Relaxed structures: amorphous La51Ti23Zr21Sr5 oxide

A learned potential made each cell by melting and quenching, and DFT then relaxed it at 0 K.

A cell of the glass, with its volume free (La18O61Sr2Ti8Zr8), relaxed in r2SCAN+rVV10:
97
Lattice="11.1993 0 0 0 11.1993 0 0 0 11.1993" pbc="T T T"
La 8.6 2.606 0.113
O 4.053 4.015 0.126
O 3.975 0.585 0.247
O 9.221 0.216 0.335
O 10.998 5.243 0.253
O 5.117 6.588 0.526
O 6.375 10.385 0.544
O 11.086 2.526 0.598
O 2.531 6.579 0.826
O 10.598 9.043 1.45
O 6.814 2.04 1.575
La 0.069 0.422 1.708
O 8.885 4.392 1.753
Sr 5.886 4.553 1.845
O 7.949 6.973 1.815
Zr 5.385 0.556 1.896
Zr 10.918 4.043 2.042
La 3.92 8.106 1.988
La 8.127 9.193 1.979
O 1.803 4.123 2.296
O 11.041 6.663 2.796
O 4.625 2.217 2.916
O 10.078 2.122 3
O 4.306 10.346 3.003
O 1.87 8.543 3.056
Ti 11.153 8.488 3.064
O 6.857 11.076 3.315
Zr 2.831 2.876 3.403
O 4.126 6.139 3.398
O 5.992 8.161 3.439
O 1.689 1.285 3.51
La 7.893 2.082 3.794
O 11.017 10.477 3.761
La 8.886 6.007 3.888
O 9.352 8.483 3.925
O 7.016 4.269 4.046
O 10.862 4.428 4.073
La 1.681 5.998 4.151
Zr 5.849 9.804 4.602
La 2.209 10.382 4.631
Ti 5.208 6.794 4.735
O 2.339 3.908 5.013
La 11.138 2.374 5.289
O 0.485 8.574 5.338
O 6.978 6.53 5.4
Zr 9.768 9.929 5.388
O 4.357 8.237 5.465
O 9.326 0.702 5.694
O 7.582 9.632 5.653
O 4.474 10.886 5.684
O 6.353 2.203 5.769
O 4.79 5.333 5.914
Zr 6.599 4.374 6.041
O 8.799 3.442 6.138
O 9.886 6.318 6.167
O 1.168 0.396 6.379
Ti 4.892 1.278 6.471
O 3.275 2.043 6.576
O 2.001 6.562 6.583
Zr 0.177 7.454 7.093
O 9.925 9.006 7.205
O 0.38 3.865 7.283
La 3.011 4.446 7.305
La 7.793 7.849 7.322
Zr 9.732 4.7 7.532
O 7.597 5.276 7.599
La 7.986 1.503 7.673
La 3.534 8.217 7.794
Ti 1.995 1.12 7.907
O 5.578 0.872 8.028
O 5.601 3.734 7.996
O 5.714 8.654 8.145
O 1.213 8.399 8.613
O 8.53 10.744 8.74
O 2.864 10.845 8.667
O 0.465 1.306 8.813
O 10.425 6.331 8.776
O 2.753 2.592 8.979
O 9.384 3.426 9.135
Ti 6.321 5.19 9.066
O 4.668 6.122 9.115
Sr 10.862 10.294 9.155
O 7.322 6.734 9.478
O 2.169 5.547 9.603
La 0.685 3.531 9.836
La 4.959 2.274 9.934
O 7.184 1.321 10.018
La 5.926 8.312 10.38
Ti 2.929 10.566 10.504
Ti 7.914 10.793 10.455
O 6.851 4.306 10.559
O 3.558 8.877 10.602
La 0.859 7.231 10.714
Ti 3.654 5.667 10.844
O 8.293 8.911 10.753
O 1.282 10.494 11.115
La 8.801 6.118 11.156

A cell of the glass, with its volume free (La20O64Sr2Ti9Zr7), relaxed in r2SCAN+rVV10:
102
Lattice="11.4207 0 0 0 11.4207 0 0 0 11.4207" pbc="T T T"
Ti 3.492 7.993 0.225
O 3.016 1.117 0.264
O 4.19 6.123 0.267
O 6.506 3.813 0.54
O 9.682 7.748 0.477
Sr 3.314 3.565 0.565
O 2.665 9.833 0.76
O 1.049 2.75 0.969
O 5.074 8.485 1.027
O 10.938 4.769 1.075
O 1.881 7.456 1.064
Zr 1.198 0.728 1.189
La 8.708 5.473 1.215
O 6.843 1.483 1.473
Zr 5.722 6.523 1.695
O 8.591 10.392 1.841
La 4.515 0.007 1.866
Ti 10.786 3.104 2.028
O 8.916 3.151 2.089
O 10.868 1.206 2.219
O 7.375 7.795 2.233
O 11.388 9.256 2.249
Ti 6.245 3.191 2.436
O 4.457 2.935 2.518
Zr 9.423 8.588 2.484
Zr 2.03 9.144 2.747
Ti 7.782 0.383 2.759
O 6.76 4.974 2.78
O 1.946 0.049 2.868
La 0.596 6.024 2.946
O 9.671 6.631 3.205
O 4.709 6.848 3.294
O 6.37 10.924 3.302
O 3.795 9.77 3.598
O 11.116 3.72 3.673
O 2.184 7.445 3.734
O 6.755 2.249 3.889
La 6.093 8.73 4.218
La 10.991 11.198 4.169
O 8.759 0.632 4.295
O 2.028 4.879 4.445
O 9.482 9.048 4.441
O 4.156 0.758 4.602
La 8.871 3.069 4.624
O 1.319 9.739 4.689
La 3.319 2.949 4.803
Zr 3.457 6.417 4.984
Ti 2.873 10.9 5.064
Ti 9.48 7.011 5.205
O 4.61 4.767 5.286
O 11.353 6.751 5.265
O 7.691 7.482 5.647
O 1.6 0.889 5.689
O 9.162 5.239 5.666
O 4.989 7.487 5.841
La 6.106 0.999 5.975
La 0.189 4.588 6.188
O 6.375 10.057 6.157
La 6.569 5.511 6.33
O 10.565 2.372 6.446
O 7.342 3.111 6.377
O 10.681 10.783 6.507
O 3.219 10.036 6.566
O 2.434 6.984 6.756
La 0.77 8.681 6.821
O 4.368 2.404 6.951
La 8.536 9.805 7.009
O 9.877 7.806 7.096
O 2.198 4.086 7.326
Zr 0.39 0.787 7.378
La 4.946 8.815 7.701
O 7.771 0.568 7.833
Ti 3.183 2.877 8.193
La 8.72 2.876 8.172
O 10.689 4.657 8.411
O 7.749 5.18 8.435
O 4.967 6.403 8.376
O 4.786 0.029 8.492
O 1.064 10.523 8.468
O 1.893 1.685 8.75
La 2.673 6.15 8.808
O 10.523 1.315 9.023
La 9.622 6.547 8.956
O 6.92 9.529 9.047
O 0.531 7.281 9.237
Zr 6.49 0.162 9.435
O 3.651 3.948 9.625
O 9.709 9.711 9.625
O 6.685 2.315 9.791
La 2.902 11.031 9.77
La 5.966 5 9.883
O 3.308 8.422 9.879
Ti 9.991 11.38 10.144
Sr 0.077 3.315 10.184
O 9.04 3.42 10.729
O 8.399 0.571 10.81
La 0.258 8.68 11.062
O 7.042 6.589 11.245
O 5.698 10.902 11.203
O 0.104 11.165 11.186
Ti 7.669 2.403 11.34
La 7.271 9.038 11.379

A cell of the glass, with its volume free (La18O61Sr2Ti8Zr8), relaxed in r2SCAN+rVV10:
97
Lattice="11.2773 0 0 0 11.2773 0 0 0 11.2773" pbc="T T T"
La 6.541 0.315 0.136
La 2.043 7.534 0.067
Zr 9.305 8.835 0.136
O 8.739 10.701 0.161
O 4.473 1.776 0.757
La 1.059 3.474 1.025
O 4.494 7.068 1.006
O 0.321 6.133 1.124
O 2.313 9.425 1.519
La 5.943 3.816 1.64
O 7.243 1.875 1.657
Sr 9.637 1.149 1.775
O 1.724 1.282 1.847
O 10.197 3.571 1.801
O 8.013 5.094 1.823
O 9.362 7.893 1.892
O 6.312 10.055 2.139
Zr 4.213 9.577 2.209
O 3.257 3.954 2.267
La 6.952 7.605 2.446
Zr 3.511 1.902 2.569
Zr 11.068 7.019 2.898
O 4.111 11.265 3.233
Zr 9.068 4.147 3.354
O 6.022 5.764 3.521
O 4.7 8.193 3.522
La 6.69 0.67 3.748
O 5.238 2.568 3.658
O 1.639 6.898 3.681
La 3.672 5.843 3.788
Sr 1.249 11.036 3.758
O 8.63 2.213 3.923
O 10.214 0.107 3.969
O 10.104 5.76 4.011
O 11.22 8.687 4.119
O 2.38 2.001 4.467
O 7.442 8.039 4.6
O 2.634 9.373 4.688
O 10.828 3.191 4.959
O 7.983 4.512 5.155
Ti 9.709 1.419 5.251
Ti 1.438 8.229 5.278
O 2.261 4.435 5.351
Zr 6.842 6.146 5.411
O 8.241 0.053 5.544
La 9.348 9.277 5.453
Ti 1.246 2.703 5.712
La 4.786 9.4 5.697
O 5.538 0.562 5.824
La 4.49 2.686 5.913
O 5.044 5.071 6.008
O 0.355 1.036 6.08
O 2.959 7.073 6.061
O 0.381 6.748 6.505
Ti 1.887 5.669 6.627
O 0.718 9.514 6.559
La 9.755 4.813 6.677
O 8.433 6.681 6.702
O 5.693 7.39 6.704
O 9.186 2.098 6.956
O 2.481 2.046 7.17
O 3.29 10.241 7.241
Zr 1.611 0.108 7.5
O 0.703 4.133 7.505
La 7.12 0.484 7.606
Ti 4.768 6.052 7.645
O 9.03 9.407 7.746
O 5.88 2.722 7.894
O 5.912 9.701 7.956
O 3.069 5.216 8.067
La 7.446 7.847 8.421
O 6.17 5.404 8.479
La 11.241 8.54 8.573
O 0.161 11.164 8.833
O 8.719 4.376 9.025
Ti 7.051 3.546 9.102
Zr 4.133 10.053 9.064
La 10.154 1.995 9.191
Ti 1.322 4.716 9.238
O 4.686 7.595 9.263
O 2.747 0.447 9.37
O 5.331 0.427 9.451
O 0.998 6.453 9.458
O 7.855 1.845 9.584
La 4.05 2.391 9.647
O 2.267 9.111 9.669
O 9.417 7.433 9.904
O 11.158 4.048 10.181
O 2.488 4.007 10.45
O 6.057 3.707 10.58
Ti 5.309 7.895 10.925
O 7.126 7.978 11.124
O 11.247 9.049 11.127
La 1.329 11.035 11.109
O 11.146 1.548 11.197
La 9.499 5.371 11.168
O 4.706 9.615 11.211

A cell of the glass, with its volume free (La20O65SrTi9Zr8), relaxed in r2SCAN+rVV10:
103
Lattice="11.386 0 0 0 11.386 0 0 0 11.386" pbc="T T T"
O 9.959 9.358 0.067
O 0.893 10.689 0.153
O 6.606 10.78 0.19
La 4.872 7.554 0.275
Ti 0.413 8.764 0.285
O 0.062 6.943 0.417
O 2.433 8.456 0.41
Zr 5.11 0.704 0.545
Zr 3.421 4.041 0.512
O 5.009 5.266 0.479
Ti 1.296 1.081 0.839
O 6.989 8.151 0.934
La 9.139 7.025 1.041
La 6.865 4.045 1.236
O 1.727 2.81 1.303
O 4.537 2.525 1.454
La 8.498 10.844 1.571
O 4.392 10.485 1.804
O 10.782 0.772 2.079
O 6.374 0.708 2.322
O 9.237 3.554 2.312
La 0.845 5.321 2.346
O 0.196 9.335 2.307
O 3.128 4.762 2.451
O 1.908 0.329 2.639
O 7.302 6.031 2.608
La 2.64 8.947 2.715
O 4.815 7.704 2.752
O 8.801 8.771 2.875
Zr 6.872 8.021 3.039
O 10.196 6.22 3.176
Ti 0.367 10.998 3.273
Zr 10.194 2.321 3.487
La 3.046 2.408 3.47
O 6.577 3.479 3.544
Ti 5.12 10.779 3.457
O 8.491 0.978 3.671
O 1.587 7.101 3.794
Ti 6.786 1.739 3.869
O 0.638 3.337 3.919
La 4.72 5.623 4.168
O 6.558 9.836 4.2
O 4.934 1.072 4.297
La 10.792 8.076 4.378
La 8.447 5.122 4.479
O 3.852 10.063 4.513
O 10.905 0.544 4.688
O 1.086 9.875 4.666
O 7.11 7.243 4.963
O 3.193 4.175 5.2
O 9.317 3 5.251
O 6.918 1.615 5.742
O 2.388 1.74 5.797
Zr 1.382 3.673 5.934
O 6.114 4.633 5.962
O 4.13 6.629 6.126
La 2.718 8.417 6.134
La 8.967 0.567 6.203
O 11.103 4.917 6.17
Zr 7.045 8.849 6.248
O 9.202 8.853 6.209
La 1.008 0.159 6.625
La 4.775 0.284 6.618
O 5.065 9.033 6.8
O 0.392 8.209 6.922
Zr 7.086 3.247 6.991
O 0.137 2.435 7.132
O 8.521 4.853 7.076
O 7.112 10.768 7.075
Ti 10.131 3.813 7.267
O 2.913 10.517 7.409
O 5.17 2.435 7.57
La 4.243 4.868 7.586
O 8.813 2.279 7.83
O 1.969 4.51 7.789
Ti 10.265 8.666 7.751
O 7.106 8.203 8.18
O 10.008 10.475 8.236
Ti 4.911 8.011 8.405
O 3.057 7.737 8.499
O 9.895 7.268 8.829
O 6.695 3.827 8.938
O 1.022 0.383 8.957
O 10.663 4.245 8.994
La 7.816 6.022 8.999
O 5.39 6.409 9.144
La 0.842 6.426 9.308
La 1.332 2.798 9.371
Ti 5.426 2.425 9.476
La 7.215 10.411 9.491
O 5.121 0.57 9.553
O 0.545 8.923 9.761
O 4.998 9.143 9.813
La 2.71 10.214 9.799
O 3.866 3.231 9.906
Zr 10.795 11.06 10.125
Sr 9.05 2.775 10.327
O 8.959 0.347 10.584
O 11.343 1.657 10.926
O 1.876 4.908 10.86
O 6.501 2.22 11.033
O 8.309 5.234 11.138
O 2.955 0.793 11.357

A cell of the glass, with its volume free (La18O61Sr2Ti8Zr8), relaxed in r2SCAN+rVV10:
97
Lattice="11.3455 0 0 0 11.3455 0 0 0 11.3455" pbc="T T T"
O 1.501 0.086 0.338
O 7.308 1.084 0.5
O 6.208 7.204 0.615
O 2.821 3.396 0.701
O 3.092 8.803 0.735
O 8.007 9.756 0.696
O -0.001 2.355 1.102
La 9.034 2.828 1.098
O 11.186 5.191 1.128
O 9.824 0.246 1.195
La 3.791 11.252 1.32
O 3.373 5.831 1.402
Ti 4.418 4.124 1.464
Zr 9.965 9.431 1.456
Ti 0.305 0.616 1.59
O 4.847 2.103 1.565
O 9.162 7.51 1.698
Zr 7.131 8.325 1.907
Ti 2.804 7.436 1.996
O 5.762 9.92 1.972
Zr 7.423 0.115 2.269
La 1.416 3.765 2.459
O 1.053 7.289 2.543
O 0.181 10.182 2.547
O 5.97 4.213 2.628
O 8.968 4.704 2.652
Zr 10.344 6.129 2.768
O 1.346 1.418 3.062
O 8.139 1.847 3.119
O 8.548 9.866 3.122
O 3.614 3.907 3.377
O 3.771 7.644 3.5
Zr 5.167 2.433 3.602
O 2.992 10.609 3.558
O 5.902 0.479 3.764
O 6.814 7.867 3.827
O 11.277 4.732 4.249
La 5.314 5.83 4.221
O 10.231 7.494 4.237
Ti 2.275 0.647 4.425
La 0.864 8.918 4.448
La 5.01 9.517 4.639
La 8.489 3.73 4.702
O 3.663 1.667 4.923
Zr 8.681 8.689 4.916
O 6.164 3.061 5.205
O 7.355 5.622 5.327
O 7.467 10.126 5.698
O 1.177 11.266 5.699
O 10.328 9.53 5.809
O 2.865 9.05 5.854
Ti 0.433 4.592 6.124
La 6.768 1.009 6.173
O 5.582 7.903 6.382
O 8.779 2.095 6.47
O 2.11 5.178 6.532
O 5.027 5.439 6.61
O 8.237 7.671 6.668
O 0.184 2.936 6.77
Sr 3.86 3.218 6.927
O 5.295 10.554 6.922
La 10.4 0.375 7.007
O 10.505 5.507 7.023
Ti 6.729 6.181 6.978
La 3.353 7.15 7.239
Zr 2.172 10.303 7.362
Zr 6.903 9.185 7.57
O 3.163 0.728 7.794
O 1.141 8.434 7.861
La 10.225 7.762 7.979
O 7.434 4.929 8.079
O 8.843 9.899 8.168
O 5.781 1.514 8.26
La 9.509 3.606 8.438
Ti 4.682 0.004 8.574
O 0.721 10.971 8.603
O 6.668 7.489 8.792
O 3.487 9.633 8.814
O 9.878 1.406 9.107
O 3.541 3.232 9.246
O 6.337 10.226 9.275
O 3.921 6.901 9.439
Sr 1.487 1.797 9.749
O 0.304 4.137 9.833
O 9.571 6.134 9.821
La 8.655 11.042 10.165
La 2.87 5.05 10.26
La 7.237 5.767 10.342
O 0.996 6.839 10.344
La 1.37 9.195 10.293
La 5.717 2.366 10.449
La 5.039 8.605 10.439
O 4.383 0.304 10.464
O 8.027 3.561 10.505
Ti 11.091 5.617 10.673
O 10.496 9.335 10.883
O 5.232 4.53 11.213

A cell of the glass, with its volume free (La18O61Sr2Ti9Zr7), relaxed in r2SCAN+rVV10:
97
Lattice="11.1399 0 0 0 11.1399 0 0 0 11.1399" pbc="T T T"
O 10.398 8.701 0.096
O 2.583 0.157 0.243
O 10.232 3.121 0.442
O 1.755 3.502 0.354
O 6.823 8.24 0.37
O 2.655 6.942 0.482
La 8.966 6.959 0.712
Zr 4.799 7.346 0.689
O 10.344 0.315 0.796
O 0.186 5.604 0.826
O 4.938 5.283 0.967
O 7.046 11.132 0.952
La 3.798 2.753 1.383
O 6.307 3.2 1.359
O 1.317 8.953 1.543
Ti 10.693 9.84 1.544
La 8.217 1.895 1.623
Ti 0.372 3.815 1.646
O 4.464 9.158 1.668
O 8.097 5.157 2.135
Zr 1.314 6.927 2.267
O 9.111 9.421 2.355
O 4.429 0.888 2.544
O 1.566 2.387 2.616
La 6.7 9.579 2.574
Zr 6.122 4.927 2.663
O 6.076 6.978 2.782
O 10.428 7.193 2.855
La 2.831 10.279 2.94
O 10.089 2.891 3.011
O 0.734 4.921 3.182
O 0.4 10.713 3.216
O 2.981 6.342 3.251
O 4.437 3.699 3.402
O 7.133 0.742 3.647
Zr 0.135 1.486 3.783
La 9.533 5.196 3.969
O 1.569 8.264 4.052
La 10.215 8.851 4.521
La 5.162 1.786 4.632
O 4.487 8.843 4.574
La 2.523 4.338 4.661
O 6.861 4.551 4.669
Ti 3.143 7.481 4.824
O 9.647 0.624 4.925
O 7.809 9.536 4.877
O 3.33 0.19 5.193
Ti 7.848 0.217 5.193
La 6.528 7.253 5.241
O 0.916 2.384 5.427
O 4.386 6.186 5.406
O 8.943 7.041 5.377
O 1.78 6.176 5.918
O 7.608 2.075 6.033
O 9.151 4.381 6.141
O 6.046 0.029 6.197
O 3.523 2.735 6.369
Ti 7.265 4.063 6.468
Zr 4.419 9.851 6.485
O 2.838 8.405 6.565
O 0.488 0.152 6.737
Zr 2.307 1.102 6.728
La 10.005 2.321 6.831
O 10.895 8.5 7.05
O 6.911 5.745 7.158
Ti 1.254 7.29 7.256
O 5.66 8.399 7.33
O 5.679 3.368 7.55
La 9.146 6.444 7.73
O 9.09 0.079 7.835
Sr 4.303 6.355 7.768
Ti 10.645 10.245 7.776
O 3.501 10.99 7.837
O 0.204 5.96 8.09
La 6.842 1.308 8.235
O 8.209 3.401 8.251
Ti 3.945 2.94 8.386
O 2.262 2.132 8.552
O 2.216 7.282 8.816
O 10.766 2.946 8.983
O 8.353 8.136 9.119
O 3.651 4.5 9.177
Zr 6.384 8.401 9.308
O 6.477 10.431 9.347
O 0.274 10.456 9.351
O 4.917 2.125 9.8
Ti 9.238 3.407 9.884
O 5.616 6.542 9.871
La 1.489 5.332 10.005
O 8.634 5.151 10.198
O 4.401 8.811 10.219
La 6.208 4.364 10.253
O 8.104 2.023 10.364
Sr 8.718 10.386 10.372
La 0.848 1.447 10.5
La 2.029 9.028 10.455
La 4.938 11 11.041
